Relaxed surfaces of K2CuTaO4 (P4/mmm)

Miller indices refer to the conventional cell with roughly a = 4.0 Å, c = 7.6 Å. A slab's termination, or an adsorbate's site, needn't be the most stable one. Unless it was free, the lattice is the bulk crystal's, which may come from another functional.

A (100) slab (6 Cu, 12 K, 24 O and 6 Ta atoms), relaxed in r2SCAN:
48
Lattice="4.0122 0 0 0 15.0042 0 0 0 27.5965" pbc="T T F"
K 0 1.85 7.679
O 2.006 3.751 7.655
K 0 5.652 7.679
Ta 2.006 3.751 9.516
O 2.006 1.75 9.597
O 2.006 5.753 9.597
Cu 2.006 7.559 9.631
Cu 2.006 14.947 9.631
O 0 3.751 9.67
O 2.006 9.34 9.728
O 2.006 13.167 9.728
O 0 11.253 9.792
Ta 2.006 11.253 10.008
K 0 1.814 11.622
K 0 5.688 11.622
O 2.006 3.751 11.698
K 0 9.294 11.838
K 0 13.212 11.838
O 2.006 11.253 11.852
Ta 2.006 3.751 13.586
O 2.006 1.781 13.718
O 0 3.751 13.734
O 2.006 5.721 13.718
Cu 2.006 0 13.798
Cu 2.006 7.502 13.798
O 2.006 9.283 13.879
O 0 11.253 13.862
O 2.006 13.223 13.879
Ta 2.006 11.253 14.01
O 2.006 3.751 15.744
K 0 1.792 15.758
K 0 5.71 15.758
O 2.006 11.253 15.899
K 0 9.317 15.974
K 0 13.19 15.974
Ta 2.006 3.751 17.588
O 0 3.751 17.805
O 2.006 1.837 17.869
O 2.006 5.665 17.869
O 0 11.253 17.926
Cu 2.006 0.057 17.965
Cu 2.006 7.445 17.965
O 2.006 9.252 18
O 2.006 13.255 18
Ta 2.006 11.253 18.08
K 0 9.352 19.918
O 2.006 11.253 19.941
K 0 13.154 19.918

A (100) slab (3 Cu, 6 K, 12 O and 3 Ta atoms), relaxed in r2SCAN with the first 8 atoms held:
24
Lattice="4.0122 0 0 0 7.5021 0 0 0 25.5904" pbc="T T F"
K 0 1.825 11.792
O 2.006 3.751 11.792
K 0 5.677 11.792
Cu 2.006 0 13.798
O 2.006 1.779 13.798
O 0 3.751 13.798
Ta 2.006 3.751 13.798
O 2.006 5.723 13.798
K 0 1.999 7.816
O 2.006 3.751 7.816
K 0 5.503 7.816
Cu 2.006 0 9.697
O 2.006 1.763 9.727
Ta 2.006 3.751 9.736
O 2.006 5.739 9.727
O 0 3.751 9.805
O 2.006 3.751 15.825
K 0 1.737 15.955
K 0 5.765 15.955
Ta 2.006 3.751 17.709
O 2.006 1.825 17.897
O 0 3.751 17.895
O 2.006 5.677 17.897
Cu 2.006 0 17.999

A (102) slab (8 Cu, 16 K, 32 O and 8 Ta atoms), relaxed in r2SCAN:
64
Lattice="8.0243 0 0 4.0122 10.985 0 0 0 26.6614" pbc="T T F"
K 3.955 7.632 7.386
O 6.006 9.124 7.768
O 9.93 9.126 7.768
K 7.968 7.507 7.893
O 3.955 5.247 8.249
K 3.955 1.625 8.951
K 7.968 1.969 9.084
Cu 2.737 4.42 9.27
Cu 5.174 4.419 9.27
O 3.956 9.96 9.43
Ta 5.949 9.764 9.47
Ta 9.986 9.765 9.47
O 7.968 9.956 9.475
O 1.938 0.594 10.298
O 5.973 0.593 10.298
O 1.867 3.368 10.465
O 6.044 3.368 10.465
O 5.969 8.442 10.777
O 9.967 8.441 10.777
O 7.968 1.907 11.838
Ta 1.952 1.968 11.81
O 3.955 1.955 11.78
Ta 5.959 1.968 11.81
K 7.968 4.722 11.862
K 3.955 4.735 12.049
Cu 5.971 7.233 12.071
Cu 9.964 7.233 12.071
K 3.955 10.12 12.072
K 7.968 10.108 12.078
O 1.972 0.516 13.178
O 5.939 0.516 13.178
O 1.949 3.301 13.304
O 5.961 3.301 13.304
O 5.984 6.087 13.431
O 9.951 6.087 13.431
K 3.955 7.468 14.536
K 7.968 7.48 14.53
Cu 5.971 10.355 14.537
Cu 9.964 10.355 14.537
K 7.968 1.868 14.559
K 3.955 1.881 14.745
Ta 1.947 4.634 14.798
Ta 5.964 4.635 14.799
O 7.968 4.648 14.828
O 3.955 4.695 14.77
O 5.968 9.145 15.83
O 9.966 9.146 15.831
O 2.032 3.234 16.142
O 5.879 3.234 16.142
O 5.95 6.009 16.311
O 9.985 6.009 16.31
O 7.967 7.631 17.133
Ta 5.949 7.823 17.138
Ta 9.986 7.823 17.138
O 3.955 7.627 17.18
Cu 1.162 2.183 17.338
Cu 6.749 2.183 17.338
K 3.955 4.634 17.524
K 7.967 4.977 17.657
O 7.968 1.355 18.359
K 7.968 10.086 18.706
O 6.007 8.466 18.839
O 9.928 8.464 18.839
K 3.955 9.956 19.223

A (110) slab (4 Cu, 8 K, 16 O and 4 Ta atoms), relaxed in r2SCAN:
32
Lattice="5.6741 0 0 0 7.5021 0 0 0 26.9081" pbc="T T F"
O 4.248 3.751 7.995
K 2.85 1.809 9.015
K 2.85 5.693 9.015
Cu 0.117 0 9.181
O 0.136 1.803 9.218
O 0.136 5.699 9.218
Ta 5.471 3.751 9.322
O 1.619 3.751 10.438
O 4.363 3.751 10.806
Cu 2.803 0 11.983
O 2.802 1.779 12.021
Ta 2.686 3.751 12.028
O 2.802 5.723 12.021
K 5.614 1.758 12.066
K 5.614 5.744 12.066
O 1.281 3.751 13.341
O 4.119 3.751 13.567
K 2.777 1.758 14.842
K 2.777 5.744 14.842
Cu 5.64 0 14.925
O 5.64 1.779 14.887
Ta 5.523 3.751 14.88
O 5.64 5.723 14.887
O 1.526 3.751 16.102
O 4.456 3.751 16.471
Ta 2.634 3.751 17.586
Cu 2.954 0 17.728
O 2.973 1.803 17.69
O 2.973 5.699 17.69
K 0.013 1.809 17.893
K 0.013 5.693 17.893
O 1.411 3.751 18.914

A (210) slab (12 Cu, 24 K, 48 O and 12 Ta atoms), relaxed in r2SCAN:
96
Lattice="8.9715 0 0 0 15.0042 0 0 0 26.3258" pbc="T T F"
K 8.692 9.858 7.361
O 2.52 10.025 7.354
O 3.033 4.3 7.589
K 0.858 5.897 7.962
O 3.008 12.942 7.983
Cu 2.836 14.681 8.288
Cu 2.638 8.499 8.365
O 2.817 1.403 8.636
O 6.978 3.747 8.748
O 7.037 11.184 8.715
Ta 2.529 11.311 8.711
Ta 2.554 3.223 8.93
K 5 5.606 9.212
O 0.826 11.332 9.408
K 5.434 13.099 9.423
K 5.511 1.711 9.457
O 0.836 3.697 9.468
O 2.759 7.163 9.454
K 5.398 9.16 9.625
O 3.622 11.081 10.196
Ta 7.896 3.72 10.287
Ta 7.89 11.23 10.341
O 3.612 3.631 10.413
O 8.121 5.679 10.446
Cu 8.086 7.46 10.373
O 8.095 9.247 10.356
O 8.051 1.753 10.504
O 7.998 13.18 10.528
Cu 8.048 14.968 10.481
O 6.282 3.693 11.435
K 1.82 5.659 11.37
K 1.751 9.12 11.353
O 6.239 11.165 11.363
K 1.679 13.139 11.421
K 1.682 1.647 11.522
O 4.388 13.125 12.077
Cu 4.451 14.908 12.133
O 4.487 1.683 12.221
Cu 4.472 7.4 12.185
O 4.469 9.2 12.199
O 0.016 11.147 12.237
O 0.078 3.72 12.325
O 4.462 5.611 12.268
Ta 4.49 11.172 12.341
Ta 4.56 3.658 12.38
K 7.213 5.626 13.13
O 2.66 11.144 13.089
K 7.193 1.751 13.171
O 2.723 3.642 13.237
K 7.161 9.253 13.154
K 7.141 13.128 13.196
Ta 0.823 11.161 13.946
Ta 0.893 3.67 13.985
O 5.305 11.222 14
O 0.914 1.697 14.127
O 5.367 3.645 14.089
O 0.896 9.185 14.104
O 0.92 13.113 14.058
Cu 0.911 14.902 14.14
O 0.995 5.623 14.249
Cu 0.932 7.406 14.193
K 3.701 9.15 14.803
K 3.704 5.637 14.905
O 8.072 11.195 14.891
K 3.632 1.618 14.973
O 8.115 3.663 14.963
K 3.563 13.161 14.956
O 6.356 5.677 15.798
Cu 6.306 7.466 15.845
O 6.303 9.255 15.822
O 1.771 11.133 15.913
O 6.233 13.182 15.879
O 6.259 1.745 15.969
Ta 6.464 3.728 15.985
Ta 6.458 11.222 16.038
Cu 6.268 14.962 15.953
O 1.761 3.578 16.129
K 8.957 1.658 16.701
O 4.557 3.829 16.918
K 8.92 5.597 16.903
K 8.843 9.213 16.869
O 4.547 11.199 16.858
O 2.624 14.665 16.871
K 0.383 13.108 17.114
Ta 2.829 10.725 17.396
O 7.317 3.682 17.611
Ta 2.854 3.809 17.615
O 7.376 11.249 17.577
O 2.566 8.905 17.69
Cu 2.745 0.997 17.96
Cu 2.547 7.179 18.038
O 2.375 5.44 18.343
K 4.525 13.399 18.364
O 2.35 11.802 18.737
K 5.662 2.356 18.965
O 2.863 2.523 18.972
